Relaxed surfaces of ZrP2 (I4/mcm)

Miller indices refer to the conventional cell with roughly a = 5.6 Å, c = 6.7 Å. A slab's termination, or an adsorbate's site, needn't be the most stable one. Unless it was free, the lattice is the bulk crystal's, which may come from another functional.

A (110) slab (16 P and 8 Zr atoms), relaxed in r2SCAN:
24
Lattice="5.1814 0 0 -0.9161 5.0997 0 0 0 30.898" pbc="T T F"
P -0.801 5.004 7.528
P 0.664 3.778 8.535
Zr 1.097 1.206 9.583
Zr 3.273 3.806 9.583
P 3.69 1.247 10.342
P 1.453 3.118 11.498
P -0.2 4.5 11.516
P 3.656 1.276 12.544
Zr 1.07 1.273 13.472
Zr 3.202 3.822 13.472
P 0.61 3.823 14.363
P 4.487 0.581 15.449
P 2.827 1.969 15.449
P 0.606 3.827 16.535
Zr 1.063 1.277 17.426
Zr 3.196 3.828 17.426
P 3.658 1.274 18.354
P 1.416 3.149 19.382
P -0.237 4.531 19.4
P 3.624 1.303 20.556
Zr 1.035 1.344 21.315
Zr 3.125 3.843 21.315
P 0.552 3.871 22.363
P 2.018 2.646 23.37

A (110) slab (32 P and 16 Zr atoms), relaxed in r2SCAN with the first 18 atoms held:
48
Lattice="5.1814 0 0 1.8322 10.1995 0 0 0 29.8122" pbc="T T F"
Zr 4.115 1.275 12.376
Zr 1.982 3.825 12.376
Zr 5.031 6.375 12.376
Zr 2.899 8.925 12.376
P 1.524 1.275 13.277
P 2.44 6.375 13.277
P 3.74 3.128 14.363
P 5.406 4.521 14.363
P 4.656 8.228 14.363
P 6.322 9.621 14.363
P 1.524 1.275 15.449
P 2.44 6.375 15.449
Zr 4.115 1.275 16.35
Zr 1.982 3.825 16.35
Zr 5.031 6.375 16.35
Zr 2.899 8.925 16.35
P 4.573 3.825 17.252
P 5.489 8.925 17.252
P 2.441 6.375 7.444
P 1.524 1.275 7.458
Zr 4.113 1.274 8.518
Zr 1.983 3.829 8.513
Zr 5.031 6.374 8.505
Zr 2.896 8.917 8.513
P 4.573 3.827 9.2
P 5.488 8.921 9.2
P 0.694 0.578 10.432
P 2.354 1.97 10.433
P 1.608 5.681 10.428
P 3.272 7.068 10.43
P 4.572 3.824 11.433
P 5.488 8.923 11.435
P 2.373 2.018 18.263
P 1.595 5.66 18.343
P 3.275 7.036 18.294
P 0.739 0.602 18.508
P 4.451 3.808 19.415
P 5.489 8.869 19.46
Zr 3.943 1.309 20.257
Zr 1.827 3.781 20.291
Zr 4.996 6.329 20.335
Zr 2.916 8.709 20.323
P 1.272 1.072 20.817
P 2.468 6.214 21.211
P 3.498 2.995 22.19
P 4.659 8.16 22.275
P 5.117 4.4 22.431
P 3.842 6.246 22.911

A (101) slab (16 P and 8 Zr atoms), relaxed in r2SCAN:
24
Lattice="5.1814 0 0 2.1326 4.7221 0 0 0 30.9966" pbc="T T F"
P 3.13 0.536 7.601
P 2.192 2.508 7.823
Zr 4.716 2.803 8.52
P 4.516 0.293 9.38
Zr 2.054 1.125 10.114
P 3.627 3.299 10.74
P 5.401 2.481 11.684
Zr 7.105 4.589 12.316
P 2.427 0.653 12.768
P 2.427 2.475 13.95
Zr 5.017 3.227 14.423
P 4.653 0.567 14.912
P 3.277 4.552 16.085
Zr 2.913 1.893 16.573
P 5.503 2.644 17.047
P 5.503 4.467 18.229
Zr 0.824 0.53 18.681
P 2.528 2.638 19.313
P 4.303 1.82 20.257
Zr 5.876 3.995 20.882
P 1.281 0.105 21.617
Zr 3.213 2.317 22.476
P 5.737 2.612 23.174
P 4.8 4.583 23.396

A (112) slab (20 P and 10 Zr atoms), relaxed in r2SCAN:
30
Lattice="5.1814 0 0 0 7.949 0 0 0 27.7493" pbc="T T F"
P 4.671 7.912 7.356
Zr 2.113 7.844 7.844
P 0.306 6.003 8.088
P 1.496 1.964 9.215
Zr 5.059 4.011 10.022
P 2.48 4.795 10.033
Zr 4.992 7.873 10.103
P 2.434 6.955 10.206
P 3.219 1.979 10.606
P 4.688 5.934 11.919
Zr 2.904 0.006 12.632
P 0.304 0.907 12.578
P 0.294 3.077 12.559
Zr 2.904 3.954 12.594
P 1.176 5.951 13.31
P 2.489 1.998 14.439
Zr 0.76 7.943 15.117
Zr 0.761 3.995 15.155
P 3.37 4.872 15.191
P 3.361 7.042 15.171
P 4.157 2.015 15.83
P 0.445 5.97 17.144
P 1.231 0.994 17.543
Zr 3.854 0.076 17.646
P 1.185 3.154 17.717
Zr 3.786 3.938 17.727
P 2.168 5.985 18.534
P 3.358 1.946 19.661
Zr 1.551 0.105 19.906
P 4.175 0.037 20.393

A (100) slab (20 P and 10 Zr atoms), relaxed in r2SCAN:
30
Lattice="5.6208 0 0 0 6.6483 0 0 0 27.7772" pbc="T T F"
P 1.759 0 7.431
P 3.862 3.324 7.431
Zr 0 1.662 8.45
Zr 0 4.986 8.45
P 3.466 0 8.837
P 2.154 3.324 8.837
P 0.73 0 10.369
P 4.89 3.324 10.369
Zr 2.81 1.662 11.032
Zr 2.81 4.986 11.032
P 4.817 0 11.879
P 0.804 3.324 11.879
P 2.05 0 13.107
P 3.571 3.324 13.107
Zr 0 1.662 13.889
Zr 0 4.986 13.889
P 3.571 0 14.67
P 2.05 3.324 14.67
P 0.804 0 15.898
P 4.817 3.324 15.898
Zr 2.81 1.662 16.745
Zr 2.81 4.986 16.745
P 4.89 0 17.408
P 0.73 3.324 17.408
P 2.154 0 18.941
P 3.466 3.324 18.941
Zr 0 1.662 19.327
Zr 0 4.986 19.327
P 3.862 0 20.346
P 1.759 3.324 20.346
